Relaxed point defects in MgZr3O (Cmcm)

Each is one defect in a periodic cell, named by the atoms that it adds and removes. Nearby atoms may have rearranged, and its site needn't be the most stable one. Unless it was free, the lattice is the bulk crystal's, which may come from another functional.

One interstitial He atom (HeMg10O10Zr30), relaxed in r2SCAN with the lattice free:
51
Lattice="0 0 9.4413 8.3217 -5.921 0 8.3217 5.921 0" pbc="T T T"
Zr 6.651 -4.481 0.196
Zr 9.982 -4.468 0.248
Zr 4.991 1.44 0.196
Zr 8.324 1.454 0.22
Zr 11.641 1.454 0.22
He 9.982 -3.325 2.356
Mg 4.934 -2.959 2.356
Mg 7.985 -2.92 2.356
Mg 11.979 -2.92 2.356
Zr 3.335 -0.321 2.356
Zr 9.982 -0.306 2.356
Zr 6.631 -0.245 2.356
Zr 13.333 -0.245 2.356
Mg 9.982 2.948 2.356
Mg 6.708 2.962 2.356
Zr 8.307 5.6 2.356
Zr 6.651 -4.481 4.516
Zr 9.982 -4.468 4.463
Zr 4.991 1.44 4.516
Zr 8.324 1.454 4.492
Zr 11.641 1.454 4.492
O 3.324 -0.028 4.718
O 6.66 -0.017 4.724
O 9.982 -0.027 4.729
O 13.304 -0.017 4.724
O 8.319 5.893 4.718
Zr 4.995 -1.498 4.942
Zr 6.647 4.423 4.942
Zr 8.311 -1.489 4.97
Zr 11.653 -1.489 4.97
Zr 9.982 4.423 4.953
Zr 8.33 -5.645 7.077
Mg 6.649 -2.996 7.077
Mg 9.982 -3.029 7.077
Zr 3.313 0.276 7.077
Zr 6.654 0.257 7.077
Zr 9.982 0.292 7.077
Zr 13.31 0.257 7.077
Mg 4.993 2.925 7.077
Mg 8.304 2.926 7.077
Mg 11.66 2.926 7.077
Zr 4.995 -1.498 9.211
Zr 8.311 -1.489 9.183
Zr 11.653 -1.489 9.183
Zr 6.647 4.423 9.211
Zr 9.982 4.423 9.2
O 3.324 -0.028 9.435
O 6.66 -0.017 9.429
O 9.982 -0.027 9.424
O 13.304 -0.017 9.429
O 8.319 5.893 9.435

One interstitial H atom (HMg14O14Zr42), relaxed in r2SCAN with the lattice free:
71
Lattice="0 0.0012 9.4336 11.626 5.9087 0.0008 23.2521 23.6349 0.0031" pbc="T T T"
O 8.319 5.892 0.025
O 13.301 11.812 0.022
O 16.622 11.804 0.027
O 18.283 17.713 0.028
O 21.604 17.721 0.023
O 23.265 23.618 0.036
O 26.586 23.618 0.027
Zr 1.675 1.456 0.271
Zr 9.978 7.365 0.272
Zr 14.965 13.278 0.262
Zr 18.285 13.275 0.265
Zr 19.94 19.187 0.263
Zr 23.265 19.196 0.27
Zr 28.246 25.092 0.267
Mg 11.639 8.899 2.33
Mg 3.341 2.973 2.382
Zr 8.316 5.608 2.385
Zr 13.297 11.527 2.381
Zr 16.621 11.518 2.385
Mg 16.626 14.781 2.386
Mg 19.938 14.791 2.383
Zr 18.284 17.427 2.386
Zr 21.608 17.436 2.382
Mg 21.584 20.687 2.383
Mg 24.947 20.687 2.383
Zr 23.265 23.275 2.372
Zr 26.589 23.335 2.387
Mg 29.905 26.599 2.388
H 11.639 8.469 4.259
Zr 1.672 1.453 4.499
Zr 9.981 7.362 4.5
Zr 14.963 13.278 4.51
Zr 18.289 13.272 4.511
Zr 19.942 19.187 4.511
Zr 23.265 19.215 4.499
Zr 28.242 25.09 4.513
O 8.308 5.881 4.748
O 16.621 11.806 4.743
O 18.283 17.715 4.744
O 23.265 23.607 4.734
O 13.286 11.819 4.751
O 21.619 17.728 4.751
O 26.597 23.607 4.75
Zr 6.652 4.42 4.978
Zr 11.639 10.333 4.962
Zr 14.95 10.339 4.984
Zr 16.627 16.237 4.979
Zr 19.955 16.247 4.985
Zr 24.93 22.145 4.981
Zr 33.227 28.054 4.982
Mg 4.995 2.917 7.102
Zr 8.319 6.186 7.099
Zr 11.639 6.171 7.11
Mg 9.97 8.826 7.109
Mg 13.309 8.826 7.109
Zr 13.298 12.106 7.102
Zr 16.627 12.091 7.103
Mg 14.97 14.737 7.103
Mg 18.284 14.735 7.104
Zr 18.278 17.999 7.104
Zr 21.606 18.015 7.103
Mg 23.265 20.647 7.101
Zr 26.585 23.912 7.102
Mg 31.561 26.554 7.105
Zr 6.656 4.423 9.224
Zr 11.639 10.344 9.213
Zr 14.959 10.336 9.221
Zr 16.623 16.241 9.225
Zr 19.945 16.244 9.221
Zr 24.931 22.146 9.22
Zr 33.226 28.055 9.22

One interstitial B atom (BMg14O14Zr42), relaxed in r2SCAN with the lattice free:
71
Lattice="0 0.0028 9.4116 11.6491 5.9356 0.0017 23.2983 23.7424 0.0069" pbc="T T T"
O 8.319 5.912 0.005
O 16.649 11.897 0.016
O 18.309 17.783 0.009
O 21.629 17.832 0.018
O 23.281 23.682 0.012
O 26.646 23.682 0.012
Zr 9.977 7.361 0.245
Zr 18.323 13.339 0.244
Zr 19.955 19.275 0.246
Zr 1.665 1.385 0.318
Zr 14.992 13.381 0.258
Zr 23.286 19.317 0.26
Zr 28.301 25.168 0.25
B 13.314 9.452 1.031
Zr 13.314 11.474 2.347
Mg 3.424 2.971 2.384
Zr 8.311 5.639 2.364
Mg 11.556 8.906 2.386
Zr 16.663 11.601 2.369
Mg 16.688 14.849 2.372
Mg 19.975 14.853 2.365
Zr 18.318 17.51 2.368
Zr 21.615 17.536 2.371
Mg 21.59 20.784 2.374
Mg 24.963 20.781 2.367
Zr 23.282 23.365 2.372
Zr 26.645 23.365 2.372
Mg 29.952 26.724 2.368
Zr 1.665 1.463 4.434
Zr 9.98 7.389 4.483
Zr 14.99 13.337 4.46
Zr 18.31 13.333 4.49
Zr 19.968 19.269 4.492
Zr 23.287 19.273 4.462
Zr 28.298 25.195 4.488
O 8.32 5.919 4.714
O 13.314 11.86 4.721
O 16.634 11.86 4.727
O 18.309 17.79 4.718
O 21.643 17.795 4.729
O 23.303 23.719 4.706
O 26.624 23.719 4.706
Zr 6.652 4.451 4.948
Zr 11.641 10.386 5.008
Zr 14.988 10.386 5.008
Zr 16.654 16.316 4.956
Zr 19.977 16.322 4.951
Zr 24.963 22.242 4.967
Zr 33.273 28.187 4.959
Mg 5.003 2.916 7.079
Zr 8.316 6.195 7.066
Zr 11.652 6.224 7.057
Mg 13.314 8.829 7.094
Mg 9.976 8.851 7.081
Zr 13.314 12.237 7.055
Zr 16.659 12.175 7.069
Mg 15.011 14.812 7.052
Mg 18.342 14.805 7.068
Zr 18.313 18.066 7.069
Zr 21.619 18.11 7.071
Mg 23.267 20.748 7.054
Zr 26.626 24.031 7.062
Mg 31.584 26.676 7.072
Zr 11.654 10.425 9.147
Zr 14.975 10.425 9.147
Zr 6.641 4.461 9.196
Zr 16.66 16.302 9.178
Zr 19.987 16.332 9.2
Zr 24.963 22.224 9.154
Zr 33.267 28.173 9.181
O 13.314 12.01 9.332

One interstitial F atom (FMg14O14Zr42), relaxed in r2SCAN with the lattice free:
71
Lattice="0 -0.0052 9.4531 11.6305 5.9091 -0.0033 23.261 23.6363 -0.0134" pbc="T T T"
O 13.293 11.84 -0.004
O 16.614 11.833 -0.002
O 21.603 17.742 -0.006
Zr 1.663 1.489 0.239
Zr 9.958 7.378 0.202
Zr 14.958 13.312 0.215
Zr 18.28 13.301 0.228
Zr 19.936 19.21 0.224
Zr 23.259 19.221 0.211
Zr 28.258 25.106 0.192
Mg 3.479 2.964 2.302
Mg 11.476 8.873 2.299
Zr 13.293 11.587 2.328
Mg 24.924 20.714 2.343
Zr 23.257 23.371 2.349
Zr 26.59 23.371 2.349
Zr 8.317 5.647 2.364
Zr 16.616 11.569 2.359
Mg 16.617 14.809 2.357
Mg 19.921 14.807 2.361
Zr 18.269 17.465 2.358
Zr 21.6 17.478 2.355
Mg 21.6 20.718 2.353
Mg 29.926 26.625 2.354
F 13.293 9.527 3.639
Zr 1.663 1.461 4.454
Zr 9.98 7.384 4.503
Zr 14.963 13.307 4.486
Zr 18.28 13.303 4.491
Zr 19.937 19.212 4.487
Zr 23.254 19.216 4.483
Zr 28.237 25.111 4.493
O 8.31 5.917 4.726
O 13.293 11.846 4.721
O 16.627 11.827 4.734
O 18.276 17.736 4.719
O 21.589 17.736 4.731
O 23.277 23.63 4.73
O 26.57 23.63 4.73
Zr 11.59 10.371 4.949
Zr 14.996 10.371 4.949
Zr 24.924 22.144 4.946
Zr 6.653 4.448 4.972
Zr 16.618 16.258 4.957
Zr 19.933 16.266 4.965
Zr 33.229 28.076 4.95
Mg 4.987 2.95 7.088
Zr 8.312 6.197 7.089
Zr 11.636 6.198 7.087
Mg 13.293 8.835 7.105
Mg 9.969 8.859 7.084
Zr 13.293 12.099 7.075
Zr 16.622 12.116 7.093
Mg 14.952 14.753 7.083
Mg 18.285 14.754 7.088
Zr 18.274 18.015 7.082
Zr 21.594 18.026 7.09
Mg 23.265 20.662 7.079
Zr 26.581 23.925 7.077
Mg 31.562 26.572 7.081
Zr 6.642 4.439 9.228
Zr 11.635 10.357 9.215
Zr 14.951 10.357 9.215
Zr 16.615 16.254 9.209
Zr 19.944 16.258 9.221
Zr 24.924 22.175 9.201
Zr 33.232 28.072 9.202
O 8.302 5.905 9.446
O 11.629 5.914 9.443
O 18.284 17.723 9.44
O 26.587 23.642 9.433

One interstitial N atom (Mg14NO14Zr42), relaxed in r2SCAN with the lattice free:
71
Lattice="0 -0.0029 9.422 11.6314 5.9075 -0.0018 23.2628 23.6301 -0.0073" pbc="T T T"
O 13.294 11.845 0.033
O 16.613 11.828 -0.001
O 21.606 17.736 -0.002
Zr 1.663 1.473 0.234
Zr 9.971 7.386 0.231
Zr 14.963 13.305 0.238
Zr 18.284 13.299 0.235
Zr 19.935 19.207 0.233
Zr 23.256 19.212 0.236
Zr 28.248 25.108 0.225
Mg 3.34 2.988 2.34
Mg 11.616 8.895 2.339
Mg 16.633 14.809 2.348
Zr 21.593 17.465 2.349
Mg 21.587 20.717 2.346
Zr 23.26 23.337 2.347
Zr 26.591 23.337 2.347
Zr 8.309 5.631 2.354
Zr 13.294 11.398 2.373
Zr 16.627 11.557 2.351
Mg 19.95 14.804 2.356
Zr 18.28 17.446 2.351
Mg 24.925 20.711 2.352
Mg 29.901 26.619 2.352
N 13.294 9.504 3.651
Zr 1.663 1.554 4.372
Zr 9.969 7.363 4.473
Zr 14.963 13.314 4.465
Zr 18.284 13.298 4.47
Zr 19.936 19.205 4.468
Zr 23.256 19.222 4.463
Zr 28.25 25.085 4.468
O 8.305 5.913 4.712
O 16.617 11.824 4.711
O 18.283 17.728 4.709
O 21.603 17.731 4.709
O 23.285 23.637 4.713
O 26.566 23.637 4.713
O 13.294 11.93 4.754
Zr 11.649 10.347 4.911
Zr 14.939 10.347 4.911
Zr 19.944 16.263 4.95
Zr 24.925 22.165 4.943
Zr 33.23 28.074 4.949
Zr 6.644 4.448 4.953
Zr 16.621 16.259 4.952
Mg 4.971 2.94 7.056
Zr 8.31 6.207 7.066
Zr 11.64 6.224 7.059
Mg 9.985 8.848 7.054
Mg 13.294 8.84 7.085
Zr 13.294 12.119 7.07
Zr 16.622 12.118 7.065
Mg 14.957 14.754 7.066
Mg 18.286 14.751 7.064
Zr 18.278 18.022 7.063
Zr 21.597 18.025 7.063
Mg 23.262 20.661 7.064
Zr 26.579 23.947 7.053
Mg 31.565 26.566 7.06
Zr 6.645 4.445 9.185
Zr 11.629 10.358 9.167
Zr 14.959 10.358 9.167
Zr 16.618 16.256 9.174
Zr 19.943 16.26 9.181
Zr 24.925 22.158 9.176
Zr 33.233 28.071 9.17
O 8.312 5.914 9.417
O 11.632 5.911 9.416
O 18.276 17.729 9.413
O 26.588 23.633 9.411

One interstitial C atom (CMg14O14Zr42), relaxed in r2SCAN with the lattice free:
71
Lattice="0 -0.0024 9.412 11.6424 5.9198 -0.0015 23.2849 23.6792 -0.006" pbc="T T T"
Zr 1.657 1.468 0.247
Zr 9.984 7.393 0.206
Zr 14.97 13.328 0.214
Zr 18.302 13.318 0.213
Zr 19.956 19.233 0.203
Zr 23.281 19.238 0.211
Zr 28.282 25.147 0.241
Mg 3.327 3.007 2.319
Zr 8.321 5.64 2.323
Mg 11.648 8.914 2.336
Zr 13.314 11.531 2.325
Zr 16.626 11.531 2.325
Mg 16.651 14.821 2.313
Mg 19.982 14.826 2.321
Zr 18.307 17.458 2.321
Zr 21.619 17.48 2.32
Mg 21.6 20.746 2.319
Mg 24.932 20.741 2.311
Zr 26.612 23.341 2.308
Zr 23.276 23.378 2.32
Mg 29.934 26.674 2.331
Zr 1.679 1.463 4.447
Zr 9.99 7.388 4.443
Zr 14.97 13.326 4.422
Zr 18.307 13.324 4.427
Zr 19.95 19.228 4.44
Zr 23.276 19.244 4.426
Zr 28.261 25.142 4.44
O 26.612 23.545 4.598
O 8.321 5.93 4.674
O 13.311 11.864 4.67
O 16.629 11.864 4.67
O 18.298 17.742 4.676
O 21.618 17.769 4.671
O 23.284 23.662 4.675
Zr 6.663 4.485 4.916
Zr 11.635 10.405 4.914
Zr 16.642 16.254 4.922
Zr 19.97 16.284 4.911
Zr 24.94 22.173 4.92
Zr 33.254 28.124 4.908
Zr 14.97 10.339 5.018
C 3.327 2.354 5.708
Mg 5.029 2.937 7.045
Zr 8.324 6.208 7.032
Zr 11.626 6.184 7.034
Mg 9.991 8.855 7.027
Mg 13.269 8.857 7.043
Zr 13.296 12.177 7.032
Zr 16.644 12.177 7.032
Mg 14.97 14.777 7.026
Mg 18.328 14.773 7.034
Zr 18.314 18.023 7.031
Zr 21.616 18.048 7.029
Mg 23.254 20.693 7.033
Zr 26.612 24.107 7.002
Mg 31.592 26.615 7.022
Zr 6.654 4.454 9.147
Zr 11.643 10.373 9.146
Zr 14.97 10.375 9.131
Zr 16.643 16.28 9.13
Zr 19.965 16.285 9.147
Zr 24.939 22.2 9.128
Zr 33.259 28.125 9.144
O 8.315 5.922 9.385
O 13.309 11.848 9.379
O 16.631 11.848 9.379
O 18.29 17.756 9.384
O 21.625 17.762 9.382
O 23.292 23.675 9.382
O 26.612 23.665 9.363

One interstitial Cl atom (ClMg14O14Zr42), relaxed in r2SCAN with the lattice free:
71
Lattice="0 -0.0142 9.4667 11.6392 5.9534 -0.009 23.2784 23.8137 -0.0361" pbc="T T T"
Zr 9.979 7.413 0.144
Zr 28.315 25.273 0.117
Zr 1.688 1.51 0.243
Zr 15.003 13.423 0.179
Zr 18.32 13.396 0.182
Zr 19.974 19.35 0.173
Zr 23.292 19.376 0.17
Mg 11.248 8.94 2.248
Mg 3.768 2.987 2.257
Zr 13.328 11.726 2.272
Zr 16.678 11.723 2.34
Mg 16.675 14.923 2.333
Mg 19.893 14.915 2.344
Zr 18.306 17.635 2.333
Zr 21.616 17.676 2.331
Mg 21.62 20.876 2.324
Mg 24.967 20.876 2.305
Zr 23.277 23.522 2.313
Zr 26.656 23.522 2.313
Mg 30.04 26.822 2.326
Zr 8.349 5.728 2.351
Cl 13.328 9.521 3.443
Zr 1.688 1.352 4.453
Zr 9.995 7.4 4.529
Zr 15.002 13.424 4.475
Zr 18.33 13.402 4.502
Zr 19.964 19.355 4.493
Zr 23.292 19.377 4.466
Zr 28.299 25.261 4.502
O 8.337 5.951 4.725
O 16.674 11.95 4.718
O 13.328 12.007 4.749
O 18.318 17.858 4.707
O 21.62 17.903 4.709
O 23.302 23.756 4.711
O 26.631 23.756 4.711
Zr 6.676 4.488 4.94
Zr 16.672 16.366 4.936
Zr 19.979 16.395 4.922
Zr 24.967 22.27 4.93
Zr 33.262 28.273 4.918
Zr 11.595 10.491 4.975
Zr 15.06 10.491 4.975
Mg 5.037 2.969 7.083
Zr 8.334 6.208 7.089
Zr 11.669 6.23 7.089
Mg 9.979 8.922 7.074
Mg 13.328 8.875 7.078
Zr 13.328 12.233 7.065
Zr 16.675 12.206 7.085
Mg 15.015 14.87 7.078
Mg 18.355 14.866 7.081
Zr 18.321 18.115 7.071
Zr 21.62 18.16 7.076
Mg 23.279 20.823 7.069
Zr 26.625 24.091 7.062
Mg 31.578 26.773 7.063
Zr 11.665 10.445 9.177
Zr 14.99 10.445 9.177
Zr 16.658 16.374 9.209
Zr 19.995 16.381 9.24
Zr 24.967 22.347 9.178
Zr 33.276 28.28 9.191
Zr 6.66 4.474 9.258
O 8.325 5.935 9.444
O 13.328 11.933 9.412
O 16.644 11.924 9.437
O 18.33 17.842 9.426
O 21.65 17.877 9.428
O 26.629 23.816 9.42
O 0.026 0.002 9.457

One interstitial S atom (Mg14O14SZr42), relaxed in r2SCAN with the lattice free:
71
Lattice="0 0.0032 9.4676 11.6862 5.9178 0.002 23.3723 23.6711 0.008" pbc="T T T"
Zr 1.672 1.452 0.228
Zr 10.022 7.36 0.218
Zr 15.05 13.28 0.234
Zr 18.373 13.276 0.197
Zr 20.029 19.193 0.199
Zr 23.352 19.198 0.236
Zr 28.381 25.113 0.224
Zr 13.358 11.47 2.163
Mg 3.371 2.952 2.324
Zr 8.355 5.616 2.338
Mg 11.659 8.87 2.326
Zr 16.732 11.524 2.321
Mg 16.734 14.786 2.343
Mg 20.034 14.791 2.345
Zr 21.671 17.442 2.323
Zr 18.362 17.452 2.342
Mg 21.669 20.704 2.345
Mg 25.044 20.682 2.333
Mg 30.055 26.626 2.349
Zr 23.383 23.305 2.352
Zr 26.706 23.305 2.352
Zr 1.672 1.426 4.426
Zr 10.02 7.353 4.465
Zr 18.393 13.274 4.472
Zr 15.115 13.382 4.535
Zr 20.01 19.192 4.474
Zr 23.288 19.3 4.537
Zr 28.383 25.107 4.471
S 13.358 11.652 4.638
O 8.355 5.894 4.705
O 16.714 11.827 4.699
O 18.362 17.73 4.709
O 21.689 17.745 4.701
O 23.39 23.644 4.702
O 26.699 23.644 4.702
Zr 6.722 4.412 4.932
Zr 19.995 16.247 4.936
Zr 16.692 16.267 4.948
Zr 11.487 10.19 4.989
Zr 15.229 10.19 4.989
Zr 33.397 28.103 4.952
Zr 25.044 22.131 5.061
O 25.044 20.11 5.859
Mg 5.129 2.877 7.097
Zr 8.347 6.143 7.075
Zr 11.689 6.223 7.077
Mg 9.902 8.795 7.099
Mg 13.358 8.826 7.06
Zr 16.737 12.084 7.082
Zr 13.358 12.268 7.14
Mg 18.355 14.742 7.073
Mg 15.083 14.778 7.127
Zr 18.369 17.979 7.079
Zr 21.666 18.002 7.084
Mg 23.32 20.696 7.129
Zr 26.713 23.976 7.083
Mg 31.734 26.578 7.077
Zr 6.698 4.425 9.22
Zr 11.659 10.32 9.154
Zr 15.058 10.32 9.154
Zr 16.696 16.265 9.224
Zr 20.019 16.26 9.224
Zr 25.044 22.183 9.217
Zr 33.393 28.1 9.228
O 8.361 5.896 9.448
O 13.358 11.788 9.354
O 16.699 11.803 9.424
O 21.704 17.721 9.426
O 18.355 17.731 9.452
O 23.377 23.652 9.457
O 26.712 23.652 9.457

One interstitial Co atom (CoMg14O14Zr42, net moment 1 μB), relaxed in r2SCAN with the lattice free:
71
Lattice="0 0 9.4522 11.6081 5.9133 0 23.1908 23.7033 0" pbc="T T T"
O 8.299 5.935 0.002
O 18.185 17.803 0.006
O 21.503 17.802 0.013
Zr 1.652 1.513 0.074
Zr 9.971 7.407 0.151
Zr 14.914 13.305 0.205
Zr 18.246 13.324 0.205
Zr 19.858 19.27 0.205
Zr 23.192 19.254 0.222
Zr 28.138 25.184 0.173
Mg 3.249 2.971 2.356
Zr 8.301 5.676 2.356
Mg 11.653 8.833 2.356
Zr 13.268 11.59 2.356
Zr 16.566 11.565 2.356
Mg 16.585 14.83 2.356
Mg 19.967 14.812 2.356
Zr 18.194 17.525 2.356
Zr 21.511 17.545 2.356
Mg 21.523 20.78 2.356
Mg 24.88 20.756 2.356
Zr 23.203 23.457 2.356
Zr 26.479 23.452 2.356
Mg 29.79 26.671 2.356
Zr 14.914 13.305 4.506
Zr 18.246 13.324 4.506
Zr 19.858 19.27 4.507
Zr 23.192 19.254 4.489
Zr 28.138 25.184 4.538
Zr 1.652 1.513 4.637
Zr 9.971 7.407 4.56
O 8.299 5.935 4.709
O 13.262 11.832 4.72
O 16.569 11.834 4.712
O 18.185 17.803 4.705
O 21.503 17.802 4.698
O 23.202 23.7 4.714
O 26.486 23.69 4.737
Zr 11.547 10.442 4.798
Zr 6.638 4.477 4.889
Zr 16.54 16.309 4.91
Zr 19.834 16.335 4.867
Zr 24.837 22.21 4.932
Zr 33.139 28.152 4.916
Zr 14.908 10.323 5.007
Co 2.785 2.751 7.082
Mg 5.288 2.941 7.082
Zr 11.571 6.034 7.082
Zr 8.245 6.109 7.082
Mg 9.392 8.887 7.082
Mg 12.052 8.91 7.082
Zr 13.195 12.082 7.082
Zr 16.584 12.083 7.082
Mg 14.868 14.775 7.082
Mg 18.073 14.795 7.082
Zr 18.241 17.977 7.082
Zr 21.557 17.959 7.082
Mg 23.169 20.68 7.082
Zr 26.547 23.948 7.082
Mg 31.547 26.634 7.082
Zr 14.908 10.323 9.156
Zr 24.837 22.21 9.231
Zr 33.139 28.152 9.247
Zr 6.638 4.477 9.274
Zr 16.54 16.309 9.253
Zr 19.834 16.335 9.297
Zr 11.547 10.442 9.365
O 13.262 11.832 9.443
O 23.202 23.7 9.449
O 26.486 23.69 9.426
O 16.569 11.834 9.451
